Relaxed surfaces of NdCo2In (Pmma)

Miller indices refer to the conventional cell with roughly a = 5.1 Å, b = 4.1 Å, c = 7.2 Å. A slab's termination, or an adsorbate's site, needn't be the most stable one. Unless it was free, the lattice is the bulk crystal's, which may come from another functional.

A (001) slab (8 Co, 4 In and 4 Nd atoms, net moment 13.3 μB), relaxed in r2SCAN:
16
Lattice="4.0266 0 0 0 5.1365 0 0 0 27.9958" pbc="T T F"
In 0 3.852 7.819
Nd 2.013 1.284 7.988
Co 2.013 3.852 9.768
Co 0 0.013 10.263
Co 0 2.555 10.263
Co 2.013 1.284 10.768
Nd 2.013 3.852 12.484
In 0 1.284 12.746
In 0 3.852 15.25
Nd 2.013 1.284 15.512
Co 2.013 3.852 17.228
Co 0 2.581 17.733
Co 0 5.124 17.733
Co 2.013 1.284 18.228
Nd 2.013 3.852 20.008
In 0 1.284 20.177
